Relaxed surfaces of Pd2SiZn (P21)

Miller indices refer to the conventional cell with roughly a = 4.9 Å, b = 4.8 Å, c = 4.8 Å, beta = 92.6°. A slab's termination, or an adsorbate's site, needn't be the most stable one. Unless it was free, the lattice is the bulk crystal's, which may come from another functional.

A (10-2) slab (16 Pd, 8 Si and 8 Zn atoms), relaxed in RPBE:
32
Lattice="4.9016 0 0 0 10.801 0 0 0 21.5766" pbc="T T F"
Zn 4.304 1.411 7.284
Zn 1.713 3.021 7.254
Pd 4.184 4.04 7.299
Pd 3.072 6.701 7.448
Si 3.122 9.134 7.412
Pd 0.66 8.413 7.491
Si 0.69 5.975 7.737
Pd 1.823 0.404 7.775
Pd 4.258 10.451 9.325
Si 3.245 4.812 9.423
Pd 3.179 2.324 9.611
Zn 4.201 7.765 9.614
Zn 1.76 9.408 9.712
Pd 0.743 3.99 9.776
Si 0.845 1.51 10.009
Pd 1.735 6.698 10.004
Si 3.296 0.447 11.568
Pd 4.185 6.06 11.573
Pd 3.194 8.768 11.801
Zn 4.211 3.35 11.865
Zn 1.75 4.993 11.963
Pd 0.728 10.434 11.966
Si 0.795 7.945 12.154
Pd 1.807 2.307 12.251
Pd 4.274 1.553 13.801
Si 3.141 6.783 13.839
Pd 3.11 4.345 14.086
Pd 0.621 6.057 14.129
Si 0.671 3.624 14.165
Zn 1.853 0.546 14.293
Pd 1.733 8.718 14.277
Zn 4.164 9.736 14.323

A (10-2) slab with H added as an adsorbate (1 H, 32 Pd, 16 Si and 16 Zn atoms), relaxed in RPBE with the first 32 atoms held:
65
Lattice="9.8032 0 0 0 10.801 0 0 0 21.5766" pbc="T T F"
Zn 4.304 1.411 6.034
Zn 9.205 1.411 6.034
Zn 1.713 3.021 6.004
Zn 6.614 3.021 6.004
Pd 4.184 4.04 6.049
Pd 9.085 4.04 6.049
Pd 3.072 6.701 6.198
Pd 7.973 6.701 6.198
Pd 0.66 8.413 6.241
Pd 5.561 8.413 6.241
Si 3.122 9.134 6.162
Si 8.023 9.134 6.162
Pd 1.823 0.404 6.525
Pd 6.725 0.404 6.525
Si 0.69 5.975 6.487
Si 5.591 5.975 6.487
Pd 4.258 10.451 8.075
Pd 9.159 10.451 8.075
Si 3.245 4.812 8.173
Si 8.147 4.812 8.173
Pd 3.179 2.324 8.361
Pd 8.08 2.324 8.361
Zn 4.201 7.765 8.364
Zn 9.103 7.765 8.364
Pd 0.743 3.99 8.526
Pd 5.645 3.99 8.526
Zn 1.76 9.408 8.462
Zn 6.662 9.408 8.462
Si 0.845 1.51 8.759
Si 5.746 1.51 8.759
Pd 1.735 6.698 8.754
Pd 6.636 6.698 8.754
Si 3.284 0.421 10.326
Si 8.208 0.433 10.339
Pd 4.188 6.045 10.305
Pd 9.084 6.057 10.325
Zn 4.208 3.339 10.616
Zn 9.107 3.346 10.607
Pd 3.145 8.732 10.6
Pd 8.12 8.766 10.589
Zn 1.742 4.996 10.714
Zn 6.649 4.974 10.703
Pd 0.727 10.439 10.701
Pd 5.613 10.414 10.7
Si 5.696 7.934 10.876
Si 0.777 7.952 10.905
Pd 1.808 2.302 10.994
Pd 6.699 2.289 10.989
Pd 9.169 1.548 12.534
Pd 4.282 1.531 12.554
Si 3.146 6.788 12.553
Si 7.997 6.757 12.559
Pd 3.102 4.338 12.827
Pd 7.998 4.324 12.831
Si 0.664 3.616 12.912
Si 5.569 3.596 12.927
Pd 0.597 6.045 12.882
Pd 5.514 6.023 12.862
Zn 1.846 0.54 13.027
Zn 6.781 0.504 13.041
Pd 6.588 8.693 13.007
Pd 1.688 8.675 13.109
Zn 4.125 9.719 13.052
Zn 9.046 9.758 13.217
H 0.341 8.728 14.185

A (10-2) slab with H added as an adsorbate (1 H, 32 Pd, 16 Si and 16 Zn atoms), relaxed in RPBE with the first 32 atoms held:
65
Lattice="9.8032 0 0 0 10.801 0 0 0 21.5766" pbc="T T F"
Zn 4.304 1.411 6.034
Zn 9.205 1.411 6.034
Zn 1.713 3.021 6.004
Zn 6.614 3.021 6.004
Pd 4.184 4.04 6.049
Pd 9.085 4.04 6.049
Pd 3.072 6.701 6.198
Pd 7.973 6.701 6.198
Pd 0.66 8.413 6.241
Pd 5.561 8.413 6.241
Si 3.122 9.134 6.162
Si 8.023 9.134 6.162
Pd 1.823 0.404 6.525
Pd 6.725 0.404 6.525
Si 0.69 5.975 6.487
Si 5.591 5.975 6.487
Pd 4.258 10.451 8.075
Pd 9.159 10.451 8.075
Si 3.245 4.812 8.173
Si 8.147 4.812 8.173
Pd 3.179 2.324 8.361
Pd 8.08 2.324 8.361
Zn 4.201 7.765 8.364
Zn 9.103 7.765 8.364
Pd 0.743 3.99 8.526
Pd 5.645 3.99 8.526
Zn 1.76 9.408 8.462
Zn 6.662 9.408 8.462
Si 0.845 1.51 8.759
Si 5.746 1.51 8.759
Pd 1.735 6.698 8.754
Pd 6.636 6.698 8.754
Si 8.19 0.444 10.334
Si 3.3 0.451 10.327
Pd 9.086 6.052 10.31
Pd 4.182 6.072 10.354
Zn 4.205 3.351 10.612
Zn 9.102 3.353 10.619
Pd 3.218 8.778 10.578
Pd 8.068 8.754 10.577
Zn 1.743 4.98 10.704
Zn 6.617 5.021 10.744
Pd 0.717 10.429 10.702
Pd 5.629 10.45 10.706
Si 5.685 7.973 10.836
Si 0.796 7.945 10.869
Pd 1.798 2.302 10.994
Pd 6.705 2.316 11.003
Pd 4.273 1.556 12.551
Pd 9.172 1.553 12.558
Si 3.079 6.766 12.577
Si 8.079 6.813 12.561
Pd 3.091 4.33 12.838
Pd 7.999 4.371 12.831
Si 0.66 3.612 12.931
Si 5.558 3.658 12.91
Pd 0.621 6.036 12.872
Zn 1.848 0.534 13.046
Zn 6.744 0.538 13.038
Pd 5.454 6.094 12.971
Pd 1.688 8.718 13
Pd 6.563 8.678 13.037
Zn 9.011 9.729 13.031
Zn 4.147 9.742 13.141
H 5.273 7.812 13.832

A (10-2) slab with H added as an adsorbate (1 H, 32 Pd, 16 Si and 16 Zn atoms), relaxed in RPBE with the first 32 atoms held:
65
Lattice="9.8032 0 0 0 10.801 0 0 0 21.5766" pbc="T T F"
Zn 4.304 1.411 6.034
Zn 9.205 1.411 6.034
Zn 1.713 3.021 6.004
Zn 6.614 3.021 6.004
Pd 4.184 4.04 6.049
Pd 9.085 4.04 6.049
Pd 3.072 6.701 6.198
Pd 7.973 6.701 6.198
Pd 0.66 8.413 6.241
Pd 5.561 8.413 6.241
Si 3.122 9.134 6.162
Si 8.023 9.134 6.162
Pd 1.823 0.404 6.525
Pd 6.725 0.404 6.525
Si 0.69 5.975 6.487
Si 5.591 5.975 6.487
Pd 4.258 10.451 8.075
Pd 9.159 10.451 8.075
Si 3.245 4.812 8.173
Si 8.147 4.812 8.173
Pd 3.179 2.324 8.361
Pd 8.08 2.324 8.361
Zn 4.201 7.765 8.364
Zn 9.103 7.765 8.364
Pd 0.743 3.99 8.526
Pd 5.645 3.99 8.526
Zn 1.76 9.408 8.462
Zn 6.662 9.408 8.462
Si 0.845 1.51 8.759
Si 5.746 1.51 8.759
Pd 1.735 6.698 8.754
Pd 6.636 6.698 8.754
Si 3.285 0.449 10.313
Si 8.193 0.437 10.298
Pd 4.2 6.054 10.316
Pd 9.095 6.055 10.302
Pd 3.201 8.766 10.547
Pd 8.098 8.764 10.543
Zn 4.212 3.334 10.604
Zn 9.139 3.346 10.645
Zn 1.763 4.976 10.707
Zn 6.67 4.985 10.706
Pd 0.734 10.422 10.705
Pd 5.627 10.432 10.706
Si 0.799 7.939 10.89
Si 5.702 7.945 10.902
Pd 6.708 2.302 10.999
Pd 1.805 2.297 11.074
Pd 4.279 1.539 12.548
Pd 9.14 1.479 12.492
Si 3.171 6.774 12.574
Si 8.072 6.751 12.596
Pd 8.029 4.309 12.836
Pd 3.149 4.357 12.802
Si 5.588 3.607 12.909
Pd 0.643 6.016 12.868
Pd 5.555 6.039 12.867
Zn 1.872 0.485 13.024
Zn 6.738 0.516 13.038
Pd 1.746 8.673 13.019
Pd 6.657 8.69 13.027
Si 0.723 3.559 13.085
Zn 4.183 9.705 13.067
Zn 9.085 9.68 13.07
H 0.848 2.977 14.491

A (10-2) slab with CO added as an adsorbate (1 C, 1 O, 32 Pd, 16 Si and 16 Zn atoms), relaxed in RPBE with the first 32 atoms held:
66
Lattice="9.8032 0 0 0 10.801 0 0 0 21.5766" pbc="T T F"
Zn 4.304 1.411 6.034
Zn 9.205 1.411 6.034
Zn 1.713 3.021 6.004
Zn 6.614 3.021 6.004
Pd 4.184 4.04 6.049
Pd 9.085 4.04 6.049
Pd 3.072 6.701 6.198
Pd 7.973 6.701 6.198
Pd 0.66 8.413 6.241
Pd 5.561 8.413 6.241
Si 3.122 9.134 6.162
Si 8.023 9.134 6.162
Pd 1.823 0.404 6.525
Pd 6.725 0.404 6.525
Si 0.69 5.975 6.487
Si 5.591 5.975 6.487
Pd 4.258 10.451 8.075
Pd 9.159 10.451 8.075
Si 3.245 4.812 8.173
Si 8.147 4.812 8.173
Pd 3.179 2.324 8.361
Pd 8.08 2.324 8.361
Zn 4.201 7.765 8.364
Zn 9.103 7.765 8.364
Pd 0.743 3.99 8.526
Pd 5.645 3.99 8.526
Zn 1.76 9.408 8.462
Zn 6.662 9.408 8.462
Si 0.845 1.51 8.759
Si 5.746 1.51 8.759
Pd 1.735 6.698 8.754
Pd 6.636 6.698 8.754
Si 3.289 0.429 10.311
Si 8.215 0.441 10.325
Pd 4.198 6.052 10.297
Pd 9.088 6.055 10.31
Pd 8.093 8.765 10.545
Zn 4.213 3.348 10.611
Zn 9.11 3.355 10.613
Zn 1.753 4.99 10.707
Zn 6.66 4.981 10.706
Pd 3.135 8.734 10.65
Pd 5.618 10.418 10.703
Pd 0.738 10.395 10.76
Si 5.705 7.934 10.898
Pd 1.804 2.303 10.967
Pd 6.707 2.294 10.996
Si 0.783 7.922 10.975
Pd 4.28 1.552 12.538
Pd 9.173 1.565 12.544
Si 3.159 6.781 12.522
Si 8.039 6.772 12.567
Pd 3.11 4.343 12.83
Pd 8.014 4.341 12.84
Si 0.678 3.623 12.92
Si 5.578 3.614 12.927
Pd 5.533 6.042 12.865
Pd 0.624 6.07 12.867
Zn 1.845 0.617 13.016
Pd 6.651 8.707 13.024
Zn 4.214 9.741 13.035
Zn 9.058 9.751 13.044
Zn 6.762 0.536 13.052
Pd 1.764 8.743 13.25
C 1.573 8.794 15.184
O 1.467 8.746 16.332

A (10-2) slab with CO added as an adsorbate (1 C, 1 O, 32 Pd, 16 Si and 16 Zn atoms), relaxed in RPBE with the first 32 atoms held:
66
Lattice="9.8032 0 0 0 10.801 0 0 0 21.5766" pbc="T T F"
Zn 4.304 1.411 6.034
Zn 9.205 1.411 6.034
Zn 1.713 3.021 6.004
Zn 6.614 3.021 6.004
Pd 4.184 4.04 6.049
Pd 9.085 4.04 6.049
Pd 3.072 6.701 6.198
Pd 7.973 6.701 6.198
Pd 0.66 8.413 6.241
Pd 5.561 8.413 6.241
Si 3.122 9.134 6.162
Si 8.023 9.134 6.162
Pd 1.823 0.404 6.525
Pd 6.725 0.404 6.525
Si 0.69 5.975 6.487
Si 5.591 5.975 6.487
Pd 4.258 10.451 8.075
Pd 9.159 10.451 8.075
Si 3.245 4.812 8.173
Si 8.147 4.812 8.173
Pd 3.179 2.324 8.361
Pd 8.08 2.324 8.361
Zn 4.201 7.765 8.364
Zn 9.103 7.765 8.364
Pd 0.743 3.99 8.526
Pd 5.645 3.99 8.526
Zn 1.76 9.408 8.462
Zn 6.662 9.408 8.462
Si 0.845 1.51 8.759
Si 5.746 1.51 8.759
Pd 1.735 6.698 8.754
Pd 6.636 6.698 8.754
Si 3.284 0.449 10.333
Si 8.192 0.461 10.309
Pd 4.206 6.045 10.29
Pd 9.095 6.08 10.381
Zn 4.198 3.35 10.619
Zn 9.104 3.366 10.605
Pd 3.153 8.754 10.595
Pd 8.107 8.783 10.569
Zn 6.659 4.975 10.699
Pd 0.721 10.446 10.732
Pd 5.605 10.427 10.715
Zn 1.72 5.041 10.75
Si 0.776 7.983 10.807
Si 5.691 7.953 10.873
Pd 1.803 2.318 11.013
Pd 6.695 2.307 10.992
Pd 9.168 1.61 12.547
Si 3.292 6.868 12.51
Pd 4.257 1.557 12.562
Si 7.966 6.77 12.572
Pd 7.994 4.333 12.845
Pd 3.111 4.416 12.817
Si 5.563 3.606 12.939
Si 0.671 3.679 12.904
Pd 5.564 6.031 12.878
Pd 6.593 8.735 13.003
Zn 9.001 9.84 13.028
Zn 1.838 0.522 13.053
Zn 6.725 0.57 13.053
Pd 0.531 6.112 13.057
Pd 1.653 8.651 13.097
Zn 4.1 9.735 13.088
C 0.736 7.566 14.614
O 0.588 7.565 15.772
